Relaxed point defects in Sc4InN3 (P63/mmc)

Each is one defect in a periodic cell, named by the atoms that it adds and removes. Nearby atoms may have rearranged, and its site needn't be the most stable one. Unless it was free, the lattice is the bulk crystal's, which may come from another functional.

O in place of one N atom (In14N41OSc56), relaxed in r2SCAN:
112
Lattice="-8.0609 -2.7924 0 6.4487 -5.5847 0 0 0 25.2088" pbc="T T T"
N -3.217 -5.597 0
N -0.007 -5.597 0
N 3.238 -5.585 0
N -4.85 -2.792 0
N -1.605 -2.78 0
N 1.605 -2.78 0
O 0 0 0
Sc -1.612 -6.479 1.272
Sc 1.61 -6.516 1.254
Sc -6.417 -3.742 1.272
Sc -3.224 -3.723 1.252
Sc 0.001 -3.721 1.254
Sc 3.225 -3.725 1.254
Sc -1.644 -0.949 1.272
N -0.007 -7.451 2.628
N -1.613 -4.663 2.633
N 1.612 -4.654 2.643
N 4.844 -4.658 2.628
N -4.844 -4.649 2.633
N -3.216 -1.857 2.633
N 0 -1.853 2.628
Sc -3.23 -5.583 3.764
Sc 0.003 -5.586 3.765
Sc 3.224 -5.581 3.765
Sc -4.832 -2.788 3.764
Sc -1.611 -2.798 3.764
Sc 1.609 -2.795 3.765
Sc 0 0 3.761
In -1.614 -6.514 6.298
In 1.612 -6.515 6.299
In -6.447 -3.722 6.298
In -3.224 -3.723 6.298
In 0 -3.723 6.299
In 3.224 -3.723 6.299
In -1.612 -0.933 6.298
Sc -3.224 -5.585 8.838
Sc 0 -5.585 8.838
Sc 3.225 -5.585 8.838
Sc -4.836 -2.792 8.838
Sc -1.612 -2.792 8.838
Sc 1.612 -2.792 8.838
Sc 0 0 8.838
N 0 -7.446 9.957
N -4.837 -4.654 9.957
N -1.612 -4.654 9.957
N 1.612 -4.654 9.957
N 4.837 -4.654 9.957
N -3.224 -1.862 9.957
N 0 -1.862 9.957
Sc -1.612 -6.516 11.351
Sc 1.612 -6.515 11.351
Sc -6.449 -3.723 11.351
Sc -3.224 -3.723 11.351
Sc 0 -3.723 11.351
Sc 3.224 -3.723 11.351
Sc -1.612 -0.931 11.351
N -3.224 -5.585 12.604
N 0 -5.585 12.604
N 3.224 -5.585 12.604
N -4.837 -2.792 12.604
N -1.612 -2.792 12.604
N 1.612 -2.792 12.604
N 0 0 12.604
Sc 0 -7.446 13.858
Sc -4.836 -4.654 13.858
Sc -1.612 -4.654 13.858
Sc 1.612 -4.654 13.858
Sc 4.837 -4.654 13.858
Sc -3.224 -1.862 13.858
Sc 0 -1.862 13.858
N -1.612 -6.516 15.251
N 1.612 -6.516 15.251
N -6.449 -3.723 15.251
N -3.224 -3.723 15.252
N 0 -3.723 15.251
N 3.224 -3.723 15.251
N -1.612 -0.931 15.251
Sc -3.224 -5.585 16.371
Sc 0 -5.585 16.371
Sc 3.224 -5.585 16.371
Sc -4.837 -2.792 16.371
Sc -1.612 -2.792 16.371
Sc 1.612 -2.792 16.371
Sc 0 0 16.371
In 0 -7.444 18.911
In -4.836 -4.654 18.909
In -1.612 -4.654 18.909
In 1.612 -4.654 18.91
In 4.835 -4.655 18.911
In -3.224 -1.862 18.909
In 0.002 -1.863 18.911
Sc -3.222 -5.582 21.444
Sc -0.001 -5.579 21.445
Sc 3.22 -5.589 21.445
Sc -4.836 -2.796 21.444
Sc -1.616 -2.791 21.444
Sc 1.618 -2.794 21.445
Sc 0 0 21.448
N -1.612 -6.524 22.581
N 1.604 -6.52 22.576
N -6.456 -3.719 22.581
N -3.224 -3.723 22.566
N 0.001 -3.714 22.576
N 3.232 -3.728 22.576
N -1.605 -0.926 22.581
Sc 0.032 -7.428 23.936
Sc 4.805 -4.636 23.936
Sc 0 -1.898 23.936
Sc -4.838 -4.652 23.955
Sc -1.613 -4.656 23.955
Sc 1.612 -4.654 23.957
Sc -3.222 -1.862 23.955

One Sc vacancy (In14N42Sc55), relaxed in r2SCAN:
111
Lattice="-8.0609 -2.7924 0 6.4487 -5.5847 0 0 0 25.2088" pbc="T T T"
N 0 0 0.017
Sc 1.621 -6.511 1.238
Sc -3.224 -3.723 1.246
Sc -0.001 -3.734 1.238
Sc 3.216 -3.717 1.238
Sc -1.617 -6.56 1.306
Sc -6.485 -3.697 1.306
Sc -1.571 -0.912 1.306
N 0.131 -7.377 2.538
N 4.711 -4.575 2.538
N -0.006 -2.01 2.538
N -1.622 -4.696 2.649
N 1.612 -4.654 2.646
N -4.868 -4.624 2.649
N -3.182 -1.849 2.649
Sc 0 -5.653 3.736
Sc -3.229 -5.631 3.74
Sc 3.283 -5.551 3.736
Sc -4.874 -2.765 3.74
Sc -1.569 -2.773 3.74
Sc 1.553 -2.758 3.736
In -1.612 -6.522 6.311
In 1.604 -6.522 6.296
In -6.454 -3.72 6.311
In -3.224 -3.723 6.28
In -0.001 -3.713 6.296
In 3.234 -3.727 6.296
In -1.607 -0.927 6.311
Sc 0 0 8.845
Sc -3.224 -5.586 8.854
Sc -0.004 -5.586 8.854
Sc 3.227 -5.588 8.854
Sc -4.838 -2.792 8.854
Sc -1.611 -2.791 8.854
Sc 1.613 -2.789 8.854
N 0.003 -7.445 9.981
N -4.836 -4.654 9.982
N -1.612 -4.653 9.982
N 1.612 -4.654 9.975
N 4.834 -4.652 9.981
N -3.225 -1.862 9.982
N 0 -1.865 9.981
Sc -1.613 -6.516 11.363
Sc 1.612 -6.516 11.364
Sc -6.449 -3.722 11.363
Sc -3.224 -3.723 11.363
Sc -0.001 -3.723 11.364
Sc 3.225 -3.723 11.364
Sc -1.612 -0.931 11.363
N -3.224 -5.585 12.62
N 0 -5.584 12.619
N 3.224 -5.585 12.619
N -4.837 -2.792 12.62
N -1.612 -2.792 12.62
N 1.612 -2.793 12.619
N 0 0 12.618
Sc 0 -7.446 13.869
Sc -4.837 -4.654 13.869
Sc -1.612 -4.654 13.869
Sc 1.612 -4.654 13.869
Sc 4.837 -4.654 13.869
Sc -3.224 -1.862 13.869
Sc 0 -1.861 13.869
N -1.612 -6.516 15.26
N 1.612 -6.515 15.26
N -6.449 -3.723 15.26
N -3.224 -3.723 15.26
N 0 -3.723 15.26
N 3.224 -3.723 15.26
N -1.612 -0.931 15.26
Sc -3.224 -5.585 16.378
Sc 0 -5.585 16.378
Sc 3.224 -5.585 16.378
Sc -4.836 -2.792 16.378
Sc -1.612 -2.792 16.378
Sc 1.612 -2.792 16.378
Sc 0 0 16.378
In -0.001 -7.447 18.907
In -4.837 -4.654 18.908
In -1.612 -4.654 18.908
In 1.612 -4.654 18.906
In 4.838 -4.654 18.907
In -3.224 -1.862 18.908
In -0.001 -1.86 18.907
Sc -3.226 -5.585 21.439
Sc 0 -5.587 21.435
Sc 3.226 -5.584 21.435
Sc -4.836 -2.791 21.439
Sc -1.611 -2.794 21.439
Sc 1.611 -2.791 21.435
Sc 0 0 21.439
N -3.224 -3.723 22.549
N -1.614 -6.517 22.56
N 1.612 -6.515 22.551
N -6.449 -3.721 22.56
N 0.001 -3.724 22.551
N 3.224 -3.723 22.551
N -1.61 -0.931 22.56
Sc 1.612 -4.654 23.938
Sc 0.001 -7.45 23.953
Sc -1.615 -4.668 23.956
Sc 4.84 -4.652 23.953
Sc -4.847 -4.645 23.956
Sc -3.211 -1.857 23.956
Sc -0.004 -1.86 23.953
N -3.227 -5.573 25.194
N 0.003 -5.592 25.178
N 3.229 -5.579 25.178
N -4.825 -2.796 25.194
N -1.621 -2.8 25.194
N 1.605 -2.791 25.178

One In vacancy (In13N42Sc56), relaxed in r2SCAN:
111
Lattice="-8.0609 -2.7924 0 6.4487 -5.5847 0 0 0 25.2088" pbc="T T T"
N -3.224 -5.585 0.011
N -0.001 -5.584 0.011
N 3.225 -5.584 0.011
N -4.837 -2.792 0.011
N -1.612 -2.793 0.011
N 1.612 -2.792 0.01
N 0.001 0 0.011
Sc -1.612 -6.516 1.271
Sc 1.617 -6.517 1.262
Sc -6.448 -3.724 1.26
Sc -3.225 -3.718 1.262
Sc 0 -3.722 1.26
Sc 3.223 -3.724 1.26
Sc -1.616 -0.934 1.262
N -0.009 -7.442 2.674
N -4.834 -4.657 2.656
N -1.611 -4.664 2.674
N 1.608 -4.654 2.656
N 4.845 -4.648 2.674
N -3.224 -1.862 2.66
N 0.002 -1.858 2.656
Sc -3.26 -5.561 3.757
Sc 0.038 -5.566 3.757
Sc 3.231 -5.586 3.784
Sc -4.839 -2.786 3.784
Sc -1.616 -2.797 3.784
Sc 1.612 -2.792 3.783
Sc -0.003 -0.042 3.757
In 1.546 -6.537 6.302
In -3.172 -3.769 6.302
In -0.012 -3.792 6.302
In -6.503 -3.678 6.302
In 3.291 -3.699 6.302
In -1.598 -0.863 6.302
Sc -3.26 -5.561 8.847
Sc 0.038 -5.566 8.847
Sc 3.231 -5.586 8.82
Sc -4.839 -2.786 8.82
Sc -1.616 -2.797 8.82
Sc 1.612 -2.792 8.821
Sc -0.003 -0.042 8.847
N -0.009 -7.442 9.931
N -4.834 -4.657 9.948
N -1.611 -4.664 9.931
N 1.608 -4.654 9.948
N 4.845 -4.648 9.931
N -3.224 -1.862 9.945
N 0.002 -1.858 9.948
Sc -1.612 -6.516 11.333
Sc 1.617 -6.517 11.342
Sc -6.448 -3.724 11.344
Sc -3.225 -3.718 11.342
Sc 0 -3.722 11.344
Sc 3.223 -3.724 11.344
Sc -1.616 -0.934 11.342
N -3.224 -5.585 12.594
N -0.001 -5.584 12.594
N 3.225 -5.584 12.594
N -4.837 -2.792 12.594
N -1.612 -2.793 12.594
N 1.612 -2.792 12.594
N 0.001 0 12.594
Sc 0 -7.446 13.846
Sc -4.836 -4.654 13.848
Sc -1.613 -4.654 13.846
Sc 1.612 -4.654 13.848
Sc 4.837 -4.655 13.846
Sc -3.224 -1.862 13.849
Sc 0 -1.861 13.848
N -1.612 -6.516 15.243
N 1.612 -6.515 15.243
N -6.448 -3.723 15.243
N -3.224 -3.723 15.243
N 0 -3.723 15.243
N 3.224 -3.724 15.243
N -1.612 -0.931 15.243
Sc -3.224 -5.585 16.362
Sc 0 -5.585 16.362
Sc 3.225 -5.585 16.362
Sc -4.837 -2.792 16.362
Sc -1.612 -2.793 16.362
Sc 1.612 -2.792 16.362
Sc 0 0 16.362
In 0 -7.446 18.907
In -4.837 -4.654 18.907
In -1.612 -4.654 18.907
In 1.613 -4.654 18.907
In 4.837 -4.654 18.907
In -3.224 -1.862 18.907
In 0 -1.862 18.907
Sc -3.224 -5.585 21.452
Sc 0 -5.585 21.452
Sc 3.225 -5.585 21.451
Sc -4.837 -2.792 21.451
Sc -1.612 -2.793 21.451
Sc 1.612 -2.792 21.451
Sc 0 0 21.452
N -1.612 -6.516 22.57
N 1.612 -6.515 22.571
N -6.448 -3.723 22.57
N -3.224 -3.723 22.571
N 0 -3.723 22.57
N 3.224 -3.724 22.57
N -1.612 -0.931 22.571
Sc 0 -7.446 23.967
Sc -4.836 -4.654 23.965
Sc -1.613 -4.654 23.967
Sc 1.612 -4.654 23.965
Sc 4.837 -4.655 23.967
Sc -3.224 -1.862 23.964
Sc 0 -1.861 23.965

One N vacancy (In14N41Sc56), relaxed in r2SCAN:
111
Lattice="-8.0609 -2.7924 0 6.4487 -5.5847 0 0 0 25.2088" pbc="T T T"
N -3.221 -5.596 0
N -0.008 -5.593 0
N 3.236 -5.587 0
N -4.848 -2.79 0
N -1.604 -2.784 0
N 1.609 -2.781 0
Sc 1.599 -6.518 1.254
Sc -1.612 -6.431 1.301
Sc -6.376 -3.766 1.301
Sc -3.224 -3.723 1.256
Sc 0.004 -3.71 1.254
Sc 3.233 -3.733 1.254
Sc -1.686 -0.973 1.301
N -0.007 -7.449 2.638
N -1.612 -4.664 2.638
N 4.842 -4.658 2.638
N -4.845 -4.649 2.638
N -3.216 -1.856 2.638
N 0.001 -1.855 2.638
N 1.612 -4.654 2.652
Sc 0 0 3.749
Sc -3.236 -5.581 3.779
Sc 0.01 -5.585 3.778
Sc 3.22 -5.576 3.778
Sc -4.828 -2.784 3.779
Sc -1.609 -2.804 3.779
Sc 1.607 -2.801 3.778
In -1.613 -6.515 6.301
In 1.612 -6.515 6.307
In -6.448 -3.722 6.301
In -3.224 -3.723 6.307
In 0.001 -3.724 6.307
In 3.224 -3.724 6.307
In -1.612 -0.932 6.301
Sc -3.224 -5.585 8.84
Sc 0 -5.585 8.84
Sc 3.225 -5.585 8.84
Sc -4.837 -2.792 8.84
Sc -1.612 -2.792 8.84
Sc 1.612 -2.792 8.84
Sc 0 0 8.84
N 0 -7.446 9.959
N -4.837 -4.654 9.959
N -1.612 -4.654 9.959
N 1.612 -4.654 9.959
N 4.837 -4.654 9.959
N -3.224 -1.862 9.959
N 0 -1.861 9.959
Sc -1.612 -6.516 11.351
Sc 1.612 -6.515 11.351
Sc -6.449 -3.723 11.351
Sc -3.224 -3.723 11.351
Sc 0 -3.723 11.351
Sc 3.224 -3.723 11.351
Sc -1.612 -0.931 11.351
N -3.224 -5.585 12.604
N 0 -5.585 12.604
N 3.224 -5.585 12.604
N -4.836 -2.792 12.604
N -1.612 -2.792 12.604
N 1.612 -2.792 12.604
N 0 0 12.604
Sc 0 -7.446 13.857
Sc -4.836 -4.654 13.858
Sc -1.612 -4.654 13.858
Sc 1.612 -4.654 13.857
Sc 4.837 -4.654 13.857
Sc -3.224 -1.862 13.858
Sc 0 -1.862 13.857
N -1.612 -6.516 15.249
N 1.612 -6.516 15.25
N -6.449 -3.723 15.249
N -3.224 -3.723 15.25
N 0 -3.723 15.25
N 3.224 -3.723 15.25
N -1.612 -0.931 15.249
Sc -3.224 -5.585 16.369
Sc 0 -5.585 16.369
Sc 3.225 -5.585 16.369
Sc -4.837 -2.792 16.369
Sc -1.612 -2.792 16.369
Sc 1.612 -2.792 16.369
Sc 0 0 16.369
In 0 -7.445 18.908
In -4.836 -4.653 18.901
In -1.613 -4.654 18.901
In 1.612 -4.654 18.901
In 4.836 -4.655 18.908
In -3.224 -1.862 18.901
In 0.001 -1.862 18.908
Sc -3.219 -5.576 21.431
Sc -0.003 -5.573 21.429
Sc 3.216 -5.593 21.429
Sc -4.832 -2.801 21.431
Sc -1.622 -2.792 21.431
Sc 1.624 -2.796 21.429
Sc 0 0 21.46
N -1.613 -6.523 22.571
N 1.604 -6.521 22.571
N -6.454 -3.719 22.571
N -3.224 -3.723 22.557
N 0 -3.713 22.571
N 3.233 -3.728 22.571
N -1.606 -0.928 22.571
Sc 0.073 -7.404 23.908
Sc 4.763 -4.611 23.908
Sc 0 -1.946 23.908
Sc -1.616 -4.667 23.955
Sc 1.612 -4.654 23.953
Sc -4.846 -4.644 23.955
Sc -3.211 -1.859 23.955
